Relaxed surfaces of Cr2Se2BrI (Pmm2)

Miller indices refer to the conventional cell with roughly a = 3.7 Å, b = 5.0 Å, c = 8.3 Å. A slab's termination, or an adsorbate's site, needn't be the most stable one. Unless it was free, the lattice is the bulk crystal's, which may come from another functional.

A (001) slab (2 Br, 4 Cr, 2 I and 4 Se atoms, net moment 12 μB), relaxed in r2SCAN+rVV10 with the first 4 atoms held:
12
Lattice="3.6959 0 0 0 5.0135 0 0 0 28.3594" pbc="T T F"
Cr 0 0 11.227
Br 1.848 0 12.96
I 0 2.507 15.399
Cr 1.848 2.507 17.363
I 0 2.507 7.121
Cr 1.848 2.507 9.097
Se 1.848 0 9.512
Se 0 2.507 10.808
Se 1.848 0 17.78
Se 0 2.507 19.072
Cr 0 0 19.5
Br 1.848 0 21.231

A (010) slab (6 Br, 12 Cr, 6 I and 12 Se atoms, net moment 36 μB), relaxed in r2SCAN+rVV10:
36
Lattice="3.6959 0 0 0 16.5188 0 0 0 29.3204" pbc="T T F"
Br 1.848 5.528 6.903
Se 1.848 8.923 7.054
Cr 0 7.256 7.207
I 0 3.006 9.523
Cr 1.848 9.284 9.541
I 0 11.253 9.531
Se 0 7.585 9.618
Se 0 15.918 9.622
Cr 1.848 1.055 9.815
Br 1.848 13.768 12.046
Se 1.848 8.857 12.099
Cr 0 15.5 12.099
Se 1.848 0.678 12.216
Br 1.848 5.408 12.192
Cr 0 7.143 12.164
I 0 11.285 14.508
Se 0 7.607 14.639
Cr 1.848 9.324 14.565
Se 0 15.867 14.682
Cr 1.848 1.064 14.755
I 0 3.026 14.812
Se 1.848 8.937 17.105
Br 1.848 13.667 17.129
Se 1.848 0.597 17.221
Cr 0 7.241 17.222
Cr 0 15.402 17.156
Br 1.848 5.509 17.274
Cr 1.848 9.315 19.506
Se 0 7.658 19.699
Se 0 15.844 19.702
Cr 1.848 1.024 19.78
I 0 2.994 19.789
I 0 11.266 19.798
Cr 0 15.515 22.113
Se 1.848 0.664 22.266
Br 1.848 13.788 22.417

A (013) slab (5 Br, 10 Cr, 5 I and 10 Se atoms, net moment 30 μB), relaxed in r2SCAN+rVV10 with the first 12 atoms held:
30
Lattice="3.6959 0 0 0 17.159 0 0 0 27.8276" pbc="T T F"
Cr 0 17.067 11.929
I 0 8.467 11.966
Se 0 2.303 12.776
Se 1.848 5.128 12.839
Br 1.848 16.233 13.448
Cr 1.848 7.522 13.688
Cr 0 4.303 14.342
I 0 12.862 14.38
Se 0 6.698 15.189
Se 1.848 9.523 15.252
Br 1.848 3.469 15.861
Cr 1.848 11.916 16.101
I 0 16.819 7.073
Se 1.848 13.501 7.903
Cr 1.848 15.859 8.796
Cr 0 12.834 9.442
I 0 4.059 9.537
Se 0 15.102 10.304
Se 1.848 0.728 10.416
Br 1.848 11.788 10.843
Cr 1.848 3.116 11.274
Cr 0 8.716 16.768
I 0 0.141 16.89
Se 0 11.1 17.614
Se 1.848 13.877 17.704
Br 1.848 7.888 18.291
Cr 1.848 16.162 18.499
Cr 0 13.156 19.235
Se 0 15.542 20.046
Br 1.848 12.351 20.766

A (012) slab (4 Br, 8 Cr, 4 I and 8 Se atoms, net moment 24 μB), relaxed in r2SCAN+rVV10 with the first 8 atoms held:
24
Lattice="3.6959 0 0 0 12.9907 0 0 0 26.741" pbc="T T F"
Cr 1.848 1.229 11.843
Cr 0 10.935 11.888
Se 0 0.14 13.165
Br 1.848 9.833 13.226
I 0 6.347 13.515
Se 1.848 2.904 13.752
Cr 1.848 5.098 15.031
Cr 0 1.814 15.076
I 0 11.607 7.074
Se 1.848 8.189 7.267
Cr 1.848 10.338 8.586
Cr 0 7.243 8.653
Br 1.848 5.952 9.833
Se 0 9.31 9.924
I 0 2.459 10.305
Se 1.848 12.025 10.558
Br 1.848 0.738 16.438
Se 0 4.007 16.358
I 0 10.244 16.822
Se 1.848 6.721 16.972
Cr 1.848 8.818 18.181
Cr 0 5.723 18.338
Se 0 7.913 19.583
Br 1.848 4.642 19.69
